Relaxed surfaces of Ti3Re23Si3 (Cm)

Miller indices refer to the conventional cell with roughly a = 9.5 Å, b = 13.4 Å, c = 8.2 Å, beta = 125.3°. A slab's termination, or an adsorbate's site, needn't be the most stable one. Unless it was free, the lattice is the bulk crystal's, which may come from another functional.

A (010) slab with Re18Si14Ti4 beyond the crystal's formula (Re41Si17Ti7), relaxed in r2SCAN:
65
Lattice="8.1993 0 0 2.787 7.7626 0 0 0 28.1225" pbc="T T F"
Si 3.362 4.894 7.522
Si 4.283 2.535 7.563
Si 7.232 4.638 7.613
Si 5.326 6.216 7.591
Si 5.401 0.08 7.744
Ti 2.792 7.745 7.669
Si 9.037 2.499 7.822
Re 6.678 2.201 8.417
Re 2.564 0.763 8.508
Re 9.374 5.642 8.486
Re 5.275 4.185 9.346
Re 2.538 3.446 9.413
Re 6.962 6.565 9.567
Re 6.66 0.012 9.93
Ti 3.808 6.345 9.878
Si 0.604 1.313 10.006
Re 8.06 3.942 9.997
Re 4.501 1.553 10.059
Re 9.937 5.458 11.288
Re 2.513 0.134 11.408
Si 5.999 5.349 11.513
Ti 6.47 2.51 11.595
Re 3.906 3.876 11.559
Re 1.47 2.645 11.917
Re 8.019 7.339 12.022
Re 7.935 0.349 12.224
Re 7.983 4.658 12.709
Re 3.951 1.745 12.783
Re 3.915 6.077 12.823
Re 1.806 0.742 14.061
Si 6.06 1.045 14.061
Re 8.032 2.456 14.061
Re 2.278 3.879 14.061
Ti 5.476 3.931 14.061
Re 9.656 6.337 14.061
Re 6.503 6.628 14.061
Re 3.951 1.745 15.34
Re 3.915 6.077 15.299
Re 7.983 4.658 15.413
Re 7.935 0.349 15.899
Re 8.019 7.339 16.1
Re 1.47 2.645 16.206
Ti 6.47 2.51 16.527
Re 3.906 3.876 16.563
Si 5.999 5.349 16.61
Re 2.513 0.134 16.714
Re 9.937 5.458 16.834
Si 0.604 1.313 18.116
Re 4.501 1.553 18.063
Re 8.06 3.942 18.126
Re 6.66 0.012 18.193
Ti 3.808 6.345 18.245
Re 6.962 6.565 18.556
Re 2.538 3.446 18.71
Re 5.275 4.185 18.777
Re 2.564 0.763 19.615
Re 9.374 5.642 19.636
Re 6.678 2.201 19.706
Si 9.037 2.499 20.3
Si 5.401 0.08 20.379
Si 7.232 4.638 20.51
Si 5.326 6.216 20.531
Ti 2.792 7.745 20.454
Si 4.283 2.535 20.56
Si 3.362 4.894 20.601
